Relaxed structures: Rb2FBr

Hydrostatic pressure was applied to Rb2FBr. The atoms and the lattice relaxed at each pressure.

Rb2FBr (P4/mbm), at 2 GPa, relaxed in PBE:
{"group": "P4/mbm", "cell": {"a": 7.75, "c": 3.832}, "sites": [["Br", "2a", 0, 0, 0], ["F", "2d", 0, 0.5, 0], ["Rb", "4h", 0.1755, 0.3245, 0.5]]}

Rb2FBr (P4/mbm), at 4 GPa, relaxed in PBE:
{"group": "P4/mbm", "cell": {"a": 7.528, "c": 3.763}, "sites": [["Br", "2a", 0, 0, 0], ["F", "2d", 0, 0.5, 0], ["Rb", "4h", 0.1804, 0.3196, 0.5]]}

Rb2FBr (P4/mbm), at 8 GPa, relaxed in PBE:
{"group": "P4/mbm", "cell": {"a": 7.236, "c": 3.672}, "sites": [["Br", "2a", 0, 0, 0], ["F", "2d", 0, 0.5, 0], ["Rb", "4h", 0.1869, 0.3131, 0.5]]}
